Relaxed structures: Pm-3m NiAl(110) on F-43m GaAs(110)

2 cells of NiAl(110) on 1 of GaAs(110), with [1-10] along [1-10]; the film is strained by −1.1% and −1.1% in the plane and +0.8% along its normal. The learned potential PET-MAD placed the film on the substrate, for up to three pairs of terminations. DFT then relaxed up to 6 Å on each side of the interface, with the rest of the substrate held and the rest of the film rigid, and the same atoms of each slab alone.

The interface (12 Al, 12 As, 12 Ga and 12 Ni atoms), relaxed in r2SCAN+rVV10:
48
Lattice="3.9949 0 0 0 5.6497 0 0 0 48" pbc="T T F"
As 3.987 1.229 6.728
Ga 1.99 2.421 7.397
Ga 3.994 0.015 8.882
As 1.995 4.246 8.982
As 3.994 1.387 10.947
Ga 1.997 2.811 10.979
Ga 0 0 12.961
As 1.998 4.237 12.961
As 0 1.412 14.958
Ga 1.998 2.825 14.958
Ga 0 0 16.956
As 1.998 4.237 16.956
As 0 1.412 18.953
Ga 1.998 2.825 18.953
Ga 0 0 20.951
As 1.998 4.237 20.951
As 0 1.412 22.948
Ga 1.998 2.825 22.948
As 1.974 4.237 24.932
Ga 3.972 5.641 24.946
Ga 1.975 2.786 26.888
As 3.966 1.39 26.952
As 1.962 4.2 28.886
Ga 3.872 0.161 29.073
Al 1.515 2.753 30.976
Al 1.533 0.003 31.157
Ni 3.55 1.329 31.177
Ni 3.466 4.208 31.163
Ni 1.531 1.402 33.13
Al 3.514 2.796 33.118
Ni 1.508 4.191 33.1
Al 3.517 5.607 33.163
Ni 3.5 1.387 35.16
Al 1.512 2.797 35.169
Ni 3.523 4.204 35.164
Al 1.514 5.615 35.167
Ni 1.504 1.382 37.215
Al 3.502 2.794 37.207
Ni 1.504 4.206 37.215
Al 3.502 5.619 37.207
Ni 3.502 1.381 39.197
Al 1.504 2.795 39.249
Ni 3.502 4.206 39.197
Al 1.504 5.62 39.249
Ni 1.503 1.382 41.185
Ni 1.503 4.207 41.185
Al 3.501 2.795 41.337
Al 3.501 5.62 41.337

The strained slab of Pm-3m NiAl(110) alone (12 Al and 12 Ni atoms), relaxed in r2SCAN+rVV10:
24
Lattice="3.9949 0 0 0 5.6497 0 0 0 24" pbc="T T F"
Al 1.489 2.763 6.793
Al 1.489 5.587 6.793
Ni 3.487 1.35 7.016
Ni 3.487 4.175 7.016
Ni 1.489 1.35 8.943
Al 3.487 2.763 8.931
Ni 1.489 4.175 8.943
Al 3.487 5.587 8.931
Ni 3.487 1.35 10.953
Al 1.49 2.763 10.971
Ni 3.487 4.175 10.953
Al 1.49 5.587 10.971
Ni 1.49 1.35 13.017
Al 3.487 2.763 13.009
Ni 1.49 4.175 13.017
Al 3.487 5.587 13.009
Ni 3.487 1.35 14.999
Ni 3.487 4.175 14.999
Al 1.49 2.763 15.051
Al 1.49 5.588 15.051
Ni 1.489 1.35 16.987
Ni 1.489 4.175 16.987
Al 3.487 2.764 17.14
Al 3.487 5.588 17.14
